Relaxed point defects in LiScSe2 (R-3m)

Each is one defect in a periodic cell, named by the atoms that it adds and removes. Nearby atoms may have rearranged, and its site needn't be the most stable one. Unless it was free, the lattice is the bulk crystal's, which may come from another functional.

One Se vacancy (Li16Sc16Se31, net moment 1.2 μB), relaxed in r2SCAN:
63
Lattice="7.7181 -4.456 -6.3997 0 8.9121 -6.3997 15.4362 8.9121 -6.3997" pbc="T T T"
Se 19.282 11.132 -17.565
Sc 21.15 12.211 -16.086
Sc 15.436 8.912 -15.982
Sc 19.291 8.898 -15.984
Sc 17.352 12.258 -15.984
Se 17.371 10.029 -14.446
Li 7.718 4.456 -12.798
Li 15.436 4.458 -12.791
Li 13.512 7.801 -12.783
Li 17.36 7.801 -12.783
Li 21.211 7.805 -12.812
Li 11.579 11.139 -12.791
Li 15.436 11.134 -12.783
Li 17.365 14.467 -12.812
Se 11.591 2.22 -11.165
Se 15.436 2.214 -11.159
Se 7.718 8.928 -11.165
Se 9.635 12.261 -11.159
Se 7.718 2.247 -11.127
Se 5.805 5.56 -11.127
Se 9.631 5.56 -11.127
Se 13.503 5.563 -11.136
Se 17.37 5.563 -11.136
Se 11.569 8.912 -11.136
Se 15.436 8.912 -11.144
Se 13.502 12.261 -11.136
Sc 9.722 3.299 -9.686
Sc 7.718 6.77 -9.686
Sc 7.718 0.001 -9.594
Sc 11.581 -0.014 -9.585
Sc 13.521 3.346 -9.585
Sc 3.859 6.684 -9.594
Sc 11.577 6.684 -9.594
Sc 15.436 6.689 -9.595
Sc 5.778 10.036 -9.585
Sc 9.658 10.036 -9.585
Sc 13.511 10.024 -9.595
Sc 17.362 10.024 -9.595
Se 5.808 1.167 -8.051
Se 9.629 1.167 -8.051
Se 3.914 4.446 -8.051
Se 11.522 4.446 -8.051
Se 5.825 7.755 -8.051
Se 9.611 7.755 -8.051
Se 13.501 1.117 -8.047
Se 15.436 4.455 -8.037
Se 13.5 7.794 -8.042
Se 17.372 7.794 -8.042
Se 7.718 11.134 -8.047
Se 11.576 11.141 -8.037
Se 15.436 11.148 -8.042
Li 9.661 -1.107 -6.412
Li 3.857 2.227 -6.392
Li 13.507 5.555 -6.412
Li 3.872 8.92 -6.412
Li 11.564 8.92 -6.412
Li 7.718 2.083 -6.315
Li 5.663 5.643 -6.315
Li 9.773 5.643 -6.315
Se 5.801 3.349 -4.759
Se 3.867 0 -4.737
Se 1.934 3.349 -4.737
Se 3.86 2.229 -1.638
